Relaxed structures from a DFT study of these cases:
- an O vacancy with added 2 F near the interface of amorphous Al2O3 on amorphous InGaZnO4
- an O vacancy near the interface of amorphous Al2O3 on amorphous InGaZnO4

They can include metastable forms and reference structures, such as a clean host or a free molecule. Learned potentials proposed many of the starting structures, and made any amorphous part.

A periodic cell (Al52F2Ga20In20O157Zn20, charge +2), relaxed in r2SCAN:
271
Lattice="11 0 0 0 11 0 0 0 25.6374" pbc="T T T"
O 7.623 9.405 0.062
O 0.2 9.891 0.205
In 2.734 4.058 0.526
Zn 3.422 0.554 0.706
F 6.848 6.839 0.815
F 5.331 8.662 0.782
Zn 6.391 10.588 0.842
In 9.354 8.983 1.033
O 4.053 5.567 1.143
In 3.495 7.633 1.138
O 1.378 7.741 1.103
O 5.812 3.146 1.178
Ga 5.853 5.149 1.172
In 0.074 6.116 1.196
O 9.113 4.991 1.389
Zn 0.282 2.832 1.634
O 9.208 3.487 1.558
O 0.025 0.961 1.672
O 2.931 2.24 1.678
O 3.187 9.889 1.721
Zn 1.339 9.682 1.813
O 1.055 4.473 2.176
O 5.569 0.216 2.417
O 9.702 7.381 2.499
Ga 5.91 2.01 2.578
O 8.792 10.28 2.628
O 6.436 5.457 2.951
O 4.341 7.674 3.097
Ga 10.282 0.195 3.179
Zn 8.46 5.869 3.213
O 7.494 1.768 3.418
Ga 2.921 2.021 3.515
O 0.405 9.682 3.518
O 1.147 6.684 3.643
In 4.23 9.867 3.578
Zn 8.942 2.838 3.744
O 4.726 2.606 3.904
Ga 10.791 7.902 3.944
Ga 1.387 4.846 4.004
Zn 5.081 4.633 4.115
O 2.909 0.383 4.289
O 9.441 4.517 4.345
Zn 2.951 7.064 4.327
In 7.461 10.801 4.271
O 1.624 2.983 4.352
In 6.051 7.309 4.361
O 6.021 9.36 4.535
O 10.143 1.393 4.559
O 3.266 5.122 4.576
O 7.952 6.825 5.034
Zn 1.586 10.138 5.053
O 2.977 8.796 5.152
O 6.322 4.073 5.538
Ga 5.624 2.372 5.657
Zn 0.15 2.89 5.695
O 10.669 8.043 5.724
O 8.809 10.091 5.716
O 6.63 0.913 5.922
O 0.879 4.918 5.897
In 8.354 4.91 6.082
O 5.042 6.751 6.143
In 2.764 4.09 6.463
O 4.048 2.33 6.603
In 8.753 8.215 6.714
In 9.836 0.532 6.786
Zn 0.328 6.53 6.785
O 0.892 10.723 6.764
O 9.653 2.678 7.027
In 3.934 8.292 6.97
Zn 2.705 0.889 7.091
O 1.459 2.544 7.209
O 4.198 10.389 7.323
O 9.451 6.239 7.425
Zn 5.672 5.439 7.485
O 1.804 7.649 7.61
In 6.414 10.81 7.701
O 7.006 8.764 7.788
O 7.398 4.474 7.887
Ga 0.859 9.25 7.919
O 4.018 4.508 8.056
O 8.416 0.424 8.366
O 10.143 8.905 8.489
O 6.025 1.887 8.591
In 8.04 2.58 8.575
Ga 4.359 2.71 8.592
In 0.231 3.097 8.833
O 3.304 1.16 9.089
Zn 8.538 5.553 9.096
O 4.205 8.316 9.075
Ga 3.882 10.211 9.237
O 10.905 1.068 9.322
O 5.927 6.132 9.345
O 1.961 9.755 9.362
Zn 2.27 7.577 9.598
O 9.445 3.851 9.671
In 6.321 8.179 9.695
O 5.692 10.41 9.838
Zn 1.605 0.551 10.014
O 1.685 3.944 10.021
Ga 9.994 7.954 10.111
O 8.32 7.118 10.242
In 9.367 0.204 10.41
O 4.52 3.407 10.413
Ga 4.7 5.278 10.394
O 0.487 6.953 10.387
Zn 6.013 1.316 10.544
O 7.927 1.728 10.648
O 3.199 6.386 10.79
Ga 2.847 3.036 11.216
O 9.752 9.383 11.301
O 2.128 1.414 11.615
In 1.197 5.369 11.635
In 9.144 3.024 11.742
O 3.418 9.349 11.787
Zn 7.506 6.376 11.995
Ga 4.237 7.502 11.983
O 5.926 8.463 11.979
O 5.424 5.918 12.063
O 5.185 1.218 12.251
O 10.977 3.669 12.287
O 10.073 1.011 12.424
Zn 5.018 10.319 12.385
O 8.113 4.654 12.453
O 2.798 4.22 12.592
Ga 0.865 1.26 12.915
Ga 9.808 8.964 13.121
O 8.322 7.787 13.258
Ga 2.284 9.115 13.256
Zn 4.349 4.868 13.448
O 0.542 8.288 13.404
O 3.232 7.364 13.49
O 0.532 5.641 13.648
Ga 5.962 2.021 13.667
O 7.832 2.201 13.727
Ga 6.707 8.463 13.804
O 1.506 10.762 13.789
O 5.883 3.82 14.017
Al 0.044 4.009 14.091
Al 7.729 4.102 14.083
O 6.27 10.219 14.06
O 0.753 2.369 14.339
O 9.52 10.004 14.607
Al 0.635 7.016 14.655
In 9.325 1.111 14.79
O 9.404 3.826 14.864
O 7.447 5.615 15.059
O 3.115 9.275 15.051
O 5.718 7.635 15.226
O 4.119 5.717 15.322
Al 3.632 7.542 15.299
O 5.336 1.468 15.358
Al 1.926 10.484 15.52
O 10.216 7.29 15.647
O 3.054 3.398 15.747
O 1.975 6.798 15.736
Al 6.193 10.953 15.666
Al 5.808 5.737 15.837
Al 1.385 2.515 16.046
O 0.675 4.261 15.987
Al 2.452 5.058 16.034
Al 8.651 6.53 16.035
Al 9.831 9.031 16.129
O 7.829 0.349 16.222
O 2.241 1.002 16.257
O 8.162 8.28 16.32
O 0.507 9.706 16.305
Al 4.593 2.789 16.359
O 10.504 1.887 16.519
Al 9.785 3.591 16.676
O 5.723 4.137 16.768
O 5.541 9.782 16.796
Al 6.506 8.242 16.925
O 8.93 5.184 17.2
O 8.053 2.855 17.253
O 3.96 7.693 17.273
O 6.637 6.412 17.384
Al 7.257 4.379 17.617
O 2.76 10.21 17.716
Al 7.889 1.193 17.77
O 2.52 5.212 17.81
Al 4.197 9.336 17.835
O 4.287 1.964 17.881
O 1.546 2.592 18.018
Al 1.026 9.618 18.001
Al 2.641 1.071 18.092
Al 2.722 6.883 18.287
O 10.152 9.115 18.399
O 10.337 3.541 18.479
O 1.371 7.98 18.5
Al 10.879 1.8 18.598
Al 1.187 4.305 18.637
O 6.477 0.582 18.661
O 6.749 8.528 18.704
O 0.863 0.211 18.794
O 9.308 0.84 18.752
O 0.155 5.757 18.907
Al 7.218 6.821 19.144
Al 9.474 5.068 19.186
Al 10.713 7.466 19.207
O 7.46 4.776 19.338
O 8.961 6.861 19.312
Al 5.09 1.557 19.425
O 4.557 9.389 19.628
Al 9.478 10.296 19.582
Al 6.395 9.993 19.78
O 3.344 0.939 19.863
O 3.456 6.749 19.906
O 1.959 4.228 20.323
O 0.468 1.92 20.415
O 5.911 2.879 20.44
O 5.951 6.426 20.357
O 8.012 10.187 20.492
Al 0.989 0.195 20.667
Al 4.832 7.801 20.689
Al 6.173 4.683 20.776
O 5.581 0.402 20.897
O 9.773 4.689 20.905
O 0.15 7.521 20.924
O 2.122 9.759 20.858
Al 3.766 10.542 20.915
O 10.481 10.32 20.988
Al 2.971 5.5 21.062
Al 1.317 3.001 21.446
O 6.202 8.808 21.398
Al 6.588 1.743 21.711
Al 0.071 5.809 21.716
Al 1.687 8.156 21.739
O 4.405 4.672 21.793
O 3.657 8.106 22.04
O 1.815 6.285 22.124
Al 7.606 9.567 22.105
O 8.227 2.373 22.242
O 7.152 4.867 22.325
Al 8.89 4.235 22.376
O 0.976 0.444 22.496
O 2.687 2.43 22.502
O 0.487 3.995 22.602
O 3.833 10.922 22.744
Al 10.616 10.197 22.776
Al 4.141 3.315 22.913
O 9.099 9.08 22.918
O 7.131 0.145 22.994
O 9.839 6.028 22.957
O 5.544 2.206 23.121
O 0.758 8.823 23.246
Al 2.422 0.825 23.305
Al 5.379 10.969 23.637
Al 8.43 1.292 23.677
Al 6.612 5.795 23.743
Al 9.348 7.487 23.696
Al 4.19 8.096 23.686
O 7.659 7.176 24.049
O 5.519 9.255 24.029
O 9.928 0.442 24.08
O 9.362 3.844 24.133
O 5.229 6.768 24.241
Al 0.15 3.938 24.292
O 4.115 3.443 24.686
O 2.852 8.217 24.798
O 2.048 0.55 24.972
Al 1.034 8.419 24.984
O 7.524 1.988 25.062
Al 5.692 2.521 25.055
O 6.716 4.604 25.105
Al 6.504 8.1 25.107
O 1.097 5.095 25.233
O 10.279 7.573 25.234
O 5.164 0.744 25.268
O 0.396 2.527 25.303
Al 0.278 0.717 25.415
Ga 8.262 3.624 25.554

A periodic cell (Al52F2Ga20In20O157Zn20, charge +2), relaxed in r2SCAN:
271
Lattice="11 0 0 0 11 0 0 0 25.6374" pbc="T T T"
O 7.684 9.706 0.009
O 0.229 9.87 0.209
In 2.607 3.938 0.475
F 5.515 7.361 0.552
Zn 3.484 0.487 0.714
Zn 6.608 10.979 0.772
F 7.772 7.449 1.019
O 5.781 3.109 1.092
Ga 5.682 5.061 1.142
O 1.342 7.716 1.129
In 9.352 8.956 1.087
O 3.882 5.412 1.246
In 0.041 6.098 1.202
In 3.439 7.515 1.155
O 9.093 4.978 1.355
O 9.153 3.475 1.542
O 0.041 0.95 1.64
Zn 0.174 2.827 1.642
O 3.276 9.736 1.617
O 2.938 2.183 1.655
Zn 1.399 9.651 1.789
O 5.424 0.297 2.201
O 0.972 4.441 2.218
Ga 5.86 2.035 2.556
O 9.824 7.362 2.575
O 8.849 10.263 2.688
O 6.416 5.507 2.821
Zn 8.463 5.924 3.135
O 4.402 7.679 3.071
Ga 10.357 0.192 3.169
O 7.455 1.732 3.357
Ga 2.932 2.017 3.48
O 0.496 9.694 3.519
In 4.298 9.868 3.493
Zn 8.894 2.847 3.689
O 1.27 6.692 3.696
O 4.724 2.632 3.894
Ga 1.417 4.841 4.005
Ga 10.911 7.902 3.972
Zn 5.105 4.68 4.075
O 2.951 0.347 4.173
O 9.362 4.532 4.299
In 6.103 7.372 4.323
O 1.703 2.977 4.4
Zn 3.055 7.061 4.38
O 6.125 9.435 4.4
In 7.613 10.855 4.375
O 10.138 1.464 4.456
O 3.299 5.118 4.599
O 7.977 6.873 5.005
Zn 1.682 10.143 5.048
O 3.089 8.816 5.155
O 6.328 4.086 5.487
Ga 5.633 2.383 5.637
Zn 0.135 2.796 5.662
O 10.733 8.051 5.752
O 8.918 10.153 5.84
O 0.846 4.861 5.88
O 6.665 0.946 5.954
In 8.331 4.957 6.035
O 5.107 6.775 6.111
In 2.752 4.019 6.418
O 4.066 2.284 6.595
In 8.79 8.227 6.717
Zn 0.344 6.483 6.761
O 0.991 10.681 6.774
In 4 8.289 6.986
In 9.951 0.458 7.083
Zn 2.73 0.858 7.133
O 9.689 2.592 7.085
O 1.456 2.492 7.203
O 9.453 6.248 7.406
O 4.236 10.381 7.364
Zn 5.663 5.431 7.468
O 1.862 7.58 7.596
In 6.413 10.823 7.731
O 7.409 4.474 7.845
O 7.01 8.766 7.773
Ga 0.921 9.171 7.879
O 4.012 4.489 8.004
O 8.369 0.395 8.482
O 10.189 8.917 8.471
O 6.023 1.894 8.606
In 8.032 2.587 8.574
Ga 4.356 2.71 8.578
In 0.225 3.091 8.811
O 3.307 1.153 9.111
Zn 8.536 5.56 9.072
O 4.234 8.296 9.093
O 10.874 1.012 9.259
O 5.94 6.11 9.338
Ga 3.894 10.189 9.282
O 1.98 9.72 9.351
Zn 2.288 7.54 9.59
O 9.445 3.862 9.662
In 6.345 8.168 9.691
O 5.696 10.409 9.88
Zn 1.584 0.514 9.986
O 1.668 3.937 10.008
Ga 10.012 7.974 10.105
O 8.335 7.131 10.227
O 4.511 3.407 10.398
Ga 4.718 5.272 10.411
O 0.493 6.953 10.38
In 9.334 0.233 10.483
Zn 5.999 1.347 10.557
O 7.907 1.782 10.676
O 3.207 6.372 10.797
Ga 2.834 3.022 11.194
O 9.761 9.389 11.308
O 2.077 1.411 11.578
In 1.201 5.367 11.637
In 9.138 3.07 11.742
O 3.43 9.353 11.78
Zn 7.509 6.402 12.001
Ga 4.244 7.502 11.987
O 5.939 8.452 11.986
O 5.426 5.916 12.071
O 5.17 1.225 12.262
O 10.973 3.685 12.293
O 10.068 1.03 12.419
Zn 5.043 10.318 12.368
O 8.106 4.682 12.466
O 2.799 4.202 12.575
Ga 0.861 1.265 12.922
Ga 9.814 8.964 13.131
O 8.323 7.798 13.264
Ga 2.292 9.123 13.255
O 0.548 8.293 13.405
Zn 4.334 4.862 13.456
O 3.233 7.372 13.489
Ga 5.957 2.024 13.677
O 7.827 2.212 13.738
O 0.551 5.644 13.654
Ga 6.707 8.466 13.821
O 1.506 10.769 13.789
O 5.875 3.823 14.016
Al 0.041 4.019 14.101
Al 7.718 4.114 14.091
O 6.27 10.225 14.063
O 0.752 2.38 14.34
O 9.521 10.011 14.611
Al 0.635 7.023 14.66
In 9.306 1.115 14.807
O 9.397 3.845 14.867
O 7.433 5.627 15.062
O 3.11 9.281 15.05
O 5.708 7.642 15.231
O 4.11 5.721 15.322
Al 3.629 7.55 15.305
O 5.327 1.472 15.365
Al 1.92 10.486 15.526
O 10.207 7.295 15.641
O 1.971 6.806 15.742
Al 6.18 10.953 15.674
O 3.044 3.404 15.753
Al 5.797 5.748 15.846
O 0.667 4.266 15.997
Al 2.445 5.065 16.045
Al 8.643 6.534 16.038
Al 1.375 2.518 16.053
Al 9.826 9.035 16.137
O 7.819 0.347 16.228
O 2.229 1.005 16.264
O 8.155 8.285 16.325
O 0.503 9.706 16.312
Al 4.582 2.793 16.366
O 10.488 1.892 16.514
Al 9.767 3.595 16.681
O 5.71 4.144 16.769
O 5.529 9.781 16.8
Al 6.501 8.248 16.942
O 8.91 5.187 17.201
O 8.037 2.855 17.254
O 3.95 7.697 17.276
O 6.619 6.424 17.39
Al 7.242 4.379 17.622
O 2.754 10.211 17.724
Al 7.876 1.192 17.777
O 2.509 5.219 17.821
O 4.274 1.966 17.884
Al 4.192 9.336 17.851
O 1.527 2.595 18.022
Al 1.02 9.621 18.013
Al 2.629 1.073 18.103
Al 2.714 6.893 18.294
O 10.145 9.118 18.406
O 10.315 3.541 18.482
O 1.36 7.982 18.508
O 6.462 0.567 18.649
Al 10.866 1.804 18.613
Al 1.153 4.314 18.628
O 6.74 8.535 18.721
O 0.848 0.215 18.799
O 9.294 0.842 18.76
O 0.121 5.766 18.872
Al 9.452 5.077 19.193
Al 7.202 6.823 19.156
Al 10.701 7.466 19.217
O 7.442 4.796 19.334
O 8.946 6.871 19.329
Al 5.086 1.555 19.425
O 4.558 9.383 19.645
Al 9.475 10.298 19.589
Al 6.378 10.011 19.784
O 3.341 0.93 19.868
O 3.443 6.771 19.916
O 1.881 4.242 20.32
O 0.446 1.915 20.426
O 5.949 2.867 20.391
O 5.952 6.448 20.384
O 8.002 10.158 20.488
Al 0.975 0.197 20.679
Al 4.818 7.801 20.744
Al 6.137 4.677 20.768
O 2.093 9.763 20.836
O 5.582 0.411 20.894
O 9.761 4.681 20.909
O 0.143 7.504 20.936
Al 3.748 10.519 20.919
Al 2.941 5.491 21.024
O 10.462 10.331 21.01
Al 1.296 2.998 21.455
O 6.159 8.839 21.492
O 4.366 4.593 21.617
Al 6.544 1.762 21.715
Al 0.056 5.799 21.742
Al 1.689 8.158 21.746
O 1.815 6.271 22.129
O 3.617 8.185 22.053
Al 7.627 9.552 22.096
O 8.215 2.289 22.248
O 7.168 4.824 22.306
Al 8.872 4.166 22.361
O 0.996 0.437 22.511
O 2.686 2.433 22.49
O 0.447 3.977 22.615
O 3.861 10.893 22.745
Al 10.628 10.19 22.796
Al 4.117 3.383 22.884
O 9.101 9.055 22.928
O 9.81 6.005 22.986
O 7.07 0.057 23.057
O 5.578 2.383 23.09
Al 2.457 0.826 23.308
O 0.771 8.823 23.252
Al 8.392 1.234 23.701
Al 6.574 5.795 23.671
O 4.974 6.34 23.692
Al 9.309 7.462 23.715
Al 4.157 7.848 23.686
Al 5.355 10.689 23.675
O 9.928 0.435 24.091
O 9.304 3.783 24.14
O 7.571 7.213 24.064
Al 0.087 3.925 24.298
O 5.426 9.037 24.288
O 4.05 3.419 24.67
O 2.819 8.022 24.8
O 2.085 0.537 24.978
Al 5.593 2.446 24.963
Al 1.019 8.368 24.984
O 5.132 0.697 25.148
O 7.466 1.965 25.083
O 6.745 4.812 25.203
O 1.021 5.088 25.238
O 10.262 7.575 25.23
O 0.443 2.529 25.306
Al 6.76 8.23 25.277
Al 0.314 0.696 25.413
Ga 8.167 3.652 25.556

A periodic cell (Al52F2Ga20In20O157Zn20, charge +1, net moment 1 μB), relaxed in r2SCAN:
271
Lattice="11 0 0 0 11 0 0 0 25.6374" pbc="T T T"
Ga 8.263 3.716 0.083
O 0.229 9.891 0.201
In 2.559 3.917 0.478
F 5.469 7.287 0.457
Zn 6.789 0.213 0.667
Zn 3.549 0.494 0.694
O 5.772 3.114 1.136
Ga 5.641 5.045 1.135
O 1.32 7.727 1.135
In 9.334 9.014 1.106
O 9.018 5.145 1.16
In 10.981 6.106 1.17
In 3.41 7.503 1.156
F 7.612 7.657 1.22
O 3.84 5.398 1.26
O 3.012 2.182 1.636
Zn 0.06 2.839 1.64
O 9.099 2.941 1.593
O 3.291 9.747 1.599
O 0.274 0.921 1.69
Zn 1.409 9.706 1.79
O 5.549 0.277 2.153
O 0.938 4.444 2.199
Ga 5.801 2.027 2.579
O 9.804 7.415 2.575
O 8.826 10.438 2.633
O 6.385 5.513 2.81
Zn 8.456 5.876 2.987
O 4.407 7.689 3.048
Ga 10.396 0.239 3.156
Ga 2.891 2.001 3.447
In 4.344 9.879 3.447
O 0.477 9.7 3.523
Zn 8.855 2.845 3.558
O 7.23 1.885 3.701
O 1.257 6.694 3.71
O 4.652 2.645 3.902
Ga 1.388 4.837 3.984
Ga 10.901 7.907 3.97
O 2.964 0.33 4.14
Zn 5.069 4.679 4.056
O 9.299 4.546 4.236
In 6.123 7.38 4.279
O 10.087 1.497 4.43
O 1.676 2.962 4.378
Zn 3.055 7.065 4.364
O 6.148 9.449 4.395
In 7.62 10.902 4.407
O 3.265 5.12 4.588
O 7.982 6.907 5.003
Zn 1.702 10.128 5.027
O 3.111 8.815 5.146
O 6.244 4.133 5.531
Ga 5.689 2.358 5.566
Zn 0.106 2.768 5.641
O 10.752 8.05 5.761
O 8.942 10.145 5.83
O 0.818 4.82 5.864
In 8.299 4.983 5.974
O 6.677 0.924 6.056
O 5.119 6.774 6.075
In 2.755 3.968 6.369
O 4.107 2.256 6.579
Zn 0.341 6.453 6.73
In 8.781 8.213 6.687
O 1.008 10.658 6.765
In 4.017 8.267 6.972
In 9.962 0.403 7.126
Zn 2.756 0.836 7.114
O 9.716 2.529 7.111
O 1.468 2.456 7.179
Zn 5.654 5.357 7.389
O 9.449 6.241 7.382
O 4.234 10.352 7.382
O 1.872 7.544 7.583
O 7.439 4.441 7.806
O 7.018 8.759 7.784
Ga 0.93 9.133 7.842
In 6.401 10.807 7.786
O 3.987 4.468 7.987
O 8.372 0.362 8.521
Ga 4.354 2.687 8.544
O 10.197 8.91 8.456
O 6.026 1.888 8.647
In 8.038 2.562 8.554
In 0.232 3.06 8.783
Zn 8.542 5.539 9.033
O 3.303 1.135 9.107
O 4.24 8.268 9.092
O 10.878 0.99 9.282
O 5.935 6.067 9.283
O 1.975 9.684 9.34
Ga 3.884 10.158 9.29
Zn 2.278 7.516 9.572
O 9.454 3.847 9.651
In 6.344 8.117 9.668
O 5.673 10.396 9.926
Zn 1.591 0.483 9.98
O 1.654 3.914 10.004
Ga 10.007 7.962 10.081
O 8.333 7.104 10.212
O 4.499 3.39 10.38
Ga 4.705 5.255 10.362
O 0.481 6.935 10.374
In 9.328 0.228 10.505
Zn 5.984 1.385 10.572
O 7.907 1.782 10.693
O 3.196 6.353 10.785
Ga 2.831 3.002 11.179
O 9.759 9.37 11.299
O 2.073 1.391 11.575
In 1.197 5.347 11.621
In 9.144 3.082 11.719
O 3.432 9.34 11.773
O 5.421 5.896 12.031
Zn 7.504 6.391 11.986
Ga 4.24 7.484 11.97
O 5.942 8.425 11.985
O 5.164 1.22 12.275
O 10.975 3.667 12.298
Zn 5.077 10.304 12.302
O 10.067 1.017 12.45
O 8.112 4.68 12.472
O 2.798 4.183 12.565
Ga 0.868 1.256 12.928
Ga 9.818 8.944 13.116
O 8.323 7.785 13.259
Ga 2.308 9.123 13.259
Zn 4.336 4.854 13.435
O 0.558 8.289 13.402
O 3.248 7.367 13.487
O 0.553 5.634 13.643
Ga 5.953 2.019 13.686
O 7.82 2.209 13.753
Ga 6.705 8.457 13.813
O 1.516 10.762 13.804
O 5.874 3.822 14.016
Al 0.047 4.011 14.102
Al 7.722 4.105 14.092
O 6.28 10.218 14.056
O 0.768 2.377 14.344
Al 0.643 7.012 14.648
O 9.526 10 14.592
In 9.313 1.109 14.793
O 9.403 3.839 14.868
O 7.437 5.619 15.062
O 3.109 9.268 15.059
O 5.715 7.635 15.233
O 4.115 5.713 15.321
Al 3.635 7.539 15.306
O 5.333 1.465 15.377
Al 1.923 10.474 15.546
O 10.21 7.285 15.623
O 1.975 6.796 15.733
Al 6.189 10.944 15.669
O 3.05 3.398 15.765
Al 5.802 5.74 15.847
O 0.674 4.264 15.996
Al 8.647 6.525 16.038
Al 1.377 2.514 16.061
Al 2.45 5.059 16.051
Al 9.829 9.026 16.105
O 7.829 0.337 16.225
O 2.228 0.999 16.276
O 8.167 8.28 16.329
O 0.493 9.702 16.327
Al 4.586 2.786 16.379
O 10.491 1.891 16.512
Al 9.767 3.589 16.686
O 5.716 4.139 16.775
O 5.531 9.774 16.797
Al 6.509 8.246 16.944
O 8.912 5.181 17.2
O 8.039 2.848 17.256
O 3.953 7.691 17.281
O 6.624 6.423 17.389
Al 7.248 4.373 17.632
O 2.751 10.2 17.724
Al 7.883 1.183 17.777
O 2.509 5.221 17.827
O 4.274 1.963 17.896
Al 4.195 9.331 17.855
O 1.528 2.597 18.029
Al 1.012 9.616 18.034
Al 2.628 1.068 18.117
Al 2.722 6.892 18.31
O 10.313 3.539 18.491
O 1.364 7.974 18.516
O 10.163 9.119 18.455
O 6.465 0.563 18.643
Al 10.87 1.806 18.626
Al 1.153 4.317 18.639
O 6.749 8.539 18.72
O 0.856 0.221 18.809
O 9.3 0.84 18.763
O 0.118 5.765 18.878
Al 9.452 5.076 19.214
Al 7.204 6.824 19.16
Al 10.702 7.465 19.237
O 7.45 4.796 19.34
O 8.947 6.871 19.331
Al 5.093 1.553 19.437
O 4.562 9.379 19.648
Al 9.479 10.305 19.614
Al 6.38 10.011 19.789
O 3.343 0.921 19.875
O 3.444 6.776 19.933
O 1.88 4.249 20.328
O 0.449 1.924 20.434
O 5.959 2.868 20.395
O 5.952 6.45 20.378
O 8.001 10.171 20.496
Al 0.977 0.205 20.697
Al 6.137 4.682 20.787
Al 4.825 7.801 20.768
O 2.084 9.765 20.835
O 5.588 0.413 20.89
O 9.756 4.7 20.935
Al 3.749 10.507 20.93
Al 2.937 5.498 21.038
O 0.134 7.504 20.957
O 10.456 10.355 21.039
Al 1.295 3.009 21.468
O 6.17 8.845 21.501
O 4.363 4.594 21.607
Al 6.553 1.762 21.734
Al 0.046 5.808 21.783
Al 1.682 8.17 21.764
O 1.815 6.283 22.143
O 3.615 8.226 22.056
Al 7.622 9.592 22.115
O 8.223 2.321 22.238
O 7.17 4.857 22.316
Al 8.86 4.178 22.392
O 1.013 0.45 22.519
O 2.691 2.451 22.493
O 0.446 3.991 22.625
O 3.878 10.913 22.744
Al 10.623 10.211 22.827
Al 4.119 3.406 22.896
O 9.082 9.056 22.943
O 7.075 0.117 23.047
O 9.79 6.005 23.029
O 5.595 2.435 23.088
Al 2.476 0.843 23.309
O 0.767 8.838 23.262
O 4.98 6.374 23.608
Al 8.431 1.328 23.729
Al 6.565 5.793 23.711
Al 4.164 7.879 23.693
Al 5.366 10.741 23.699
Al 9.274 7.47 23.756
O 9.948 0.475 24.1
O 9.294 3.714 24.161
O 7.563 7.193 24.193
Al 0.074 3.925 24.308
O 5.422 9.079 24.305
O 4.045 3.465 24.673
O 2.813 8.026 24.798
O 2.125 0.534 24.972
Al 5.638 2.554 24.969
Al 1.009 8.384 25
O 5.149 0.78 25.131
O 7.478 1.976 25.128
O 6.676 4.701 25.168
O 1.002 5.11 25.222
O 10.238 7.619 25.246
O 0.501 2.543 25.317
Al 6.736 8.293 25.337
Al 0.376 0.711 25.437
O 7.715 9.758 25.594
